Relaxed crystal structures

ScZrGe2 (Amm2), relaxed in r2SCAN+rVV10:
{"group": "Amm2", "cell": {"a": 3.829, "b": 3.882, "c": 10.085}, "sites": [["Sc", "2a", 0, 0, 0.14], ["Zr", "2b", 0.5, 0, 0.8651], ["Ge", "2a", 0, 0, 0.4098], ["Ge", "2b", 0.5, 0, 0.5919]]}

YScGe2 (Amm2), relaxed in r2SCAN+rVV10:
{"group": "Amm2", "cell": {"a": 3.852, "b": 4.153, "c": 10.394}, "sites": [["Sc", "2a", 0, 0, 0.136], ["Y", "2b", 0.5, 0, 0.8606], ["Ge", "2a", 0, 0, 0.4137], ["Ge", "2b", 0.5, 0, 0.5867]]}

ZrTiGe2 (Pmn21), relaxed in r2SCAN+rVV10:
{"group": "Pmn2_1", "cell": {"a": 3.813, "b": 6.869, "c": 5.267}, "sites": [["Zr", "2a", 0, 0.9257, 0.125], ["Ti", "2a", 0, 0.4265, 0.3616], ["Ge", "2a", 0, 0.7842, 0.6474], ["Ge", "2a", 0, 0.3138, 0.8369]]}

ScNbGe2 (Pmn21), relaxed in r2SCAN+rVV10:
{"group": "Pmn2_1", "cell": {"a": 3.768, "b": 7.036, "c": 5.258}, "sites": [["Sc", "2a", 0, 0.924, 0.125], ["Nb", "2a", 0, 0.4332, 0.3676], ["Ge", "2a", 0, 0.7897, 0.6488], ["Ge", "2a", 0, 0.3015, 0.8394]]}

YZrGe2 (Amm2), relaxed in r2SCAN+rVV10:
{"group": "Amm2", "cell": {"a": 3.92, "b": 4.006, "c": 10.405}, "sites": [["Y", "2a", 0, 0, 0.141], ["Zr", "2b", 0.5, 0, 0.8641], ["Ge", "2a", 0, 0, 0.4114], ["Ge", "2b", 0.5, 0, 0.587]]}

YZrGe2 (P21/m), relaxed in r2SCAN+rVV10:
{"group": "P2_1/m", "cell": {"a": 8.076, "b": 3.906, "c": 5.554, "beta": 110.89}, "sites": [["Zr", "2e", 0.0646, 0.25, 0.2728], ["Y", "2e", 0.5715, 0.25, 0.279], ["Ge", "2e", 0.1934, 0.25, 0.8127], ["Ge", "2e", 0.7192, 0.25, 0.8309]]}

YZrGe2 (Pmn21), relaxed in r2SCAN+rVV10:
{"group": "Pmn2_1", "cell": {"a": 3.919, "b": 7.523, "c": 5.554}, "sites": [["Y", "2a", 0, 0.9273, 0.125], ["Zr", "2a", 0, 0.4344, 0.3715], ["Ge", "2a", 0, 0.7815, 0.6497], ["Ge", "2a", 0, 0.3065, 0.846]]}

LaZrGe2 (P21/m), relaxed in r2SCAN+rVV10:
{"group": "P2_1/m", "cell": {"a": 8.471, "b": 3.977, "c": 5.659, "beta": 110.29}, "sites": [["Zr", "2e", 0.0623, 0.25, 0.2717], ["La", "2e", 0.5706, 0.25, 0.2796], ["Ge", "2e", 0.1816, 0.25, 0.8057], ["Ge", "2e", 0.7379, 0.25, 0.8441]]}

ScZrGe2 (I41md), relaxed in r2SCAN+rVV10:
{"group": "I4_1md", "cell": {"a": 3.845, "c": 20.3}, "sites": [["Sc", "4a", 0, 0, 0.305], ["Zr", "4a", 0, 0, 0.6924], ["Ge", "4a", 0, 0, 0.1699], ["Ge", "4a", 0, 0, 0.8287]]}

ScZrGe2 (P2/c), relaxed in r2SCAN+rVV10:
{"group": "P2/c", "cell": {"a": 5.443, "b": 5.448, "c": 10.494, "beta": 105.23}, "sites": [["Sc", "4g", 0.196, 0.1263, 0.1374], ["Zr", "4g", 0.3093, 0.3779, 0.8631], ["Ge", "4g", 0.1684, 0.3743, 0.5915], ["Ge", "4g", 0.3279, 0.1229, 0.4091]]}

YZrGe2 (P21/m), relaxed in r2SCAN:
{"group": "P2_1/m", "cell": {"a": 8.1, "b": 3.919, "c": 5.572, "beta": 110.9}, "sites": [["Zr", "2e", 0.0644, 0.25, 0.272], ["Y", "2e", 0.5715, 0.25, 0.2787], ["Ge", "2e", 0.193, 0.25, 0.8118], ["Ge", "2e", 0.7192, 0.25, 0.8304]]}

YZrGe2 (Cmcm), relaxed in r2SCAN+rVV10:
{"group": "Cmcm", "cell": {"a": 4.15, "b": 12.468, "c": 6.354}, "sites": [["Y", "4c", 0, 0.0509, 0.25], ["Zr", "4c", 0, 0.7795, 0.25], ["Ge", "8f", 0, 0.3887, 0.0455]]}

YZrGe2 (Pbcm), relaxed in r2SCAN+rVV10:
{"group": "Pbcm", "cell": {"a": 8.067, "b": 10.379, "c": 3.911}, "sites": [["Zr", "4d", 0.8801, 0.8871, 0.25], ["Y", "4d", 0.3733, 0.8883, 0.25], ["Ge", "4d", 0.1158, 0.6581, 0.25], ["Ge", "4d", 0.6385, 0.6633, 0.25]]}
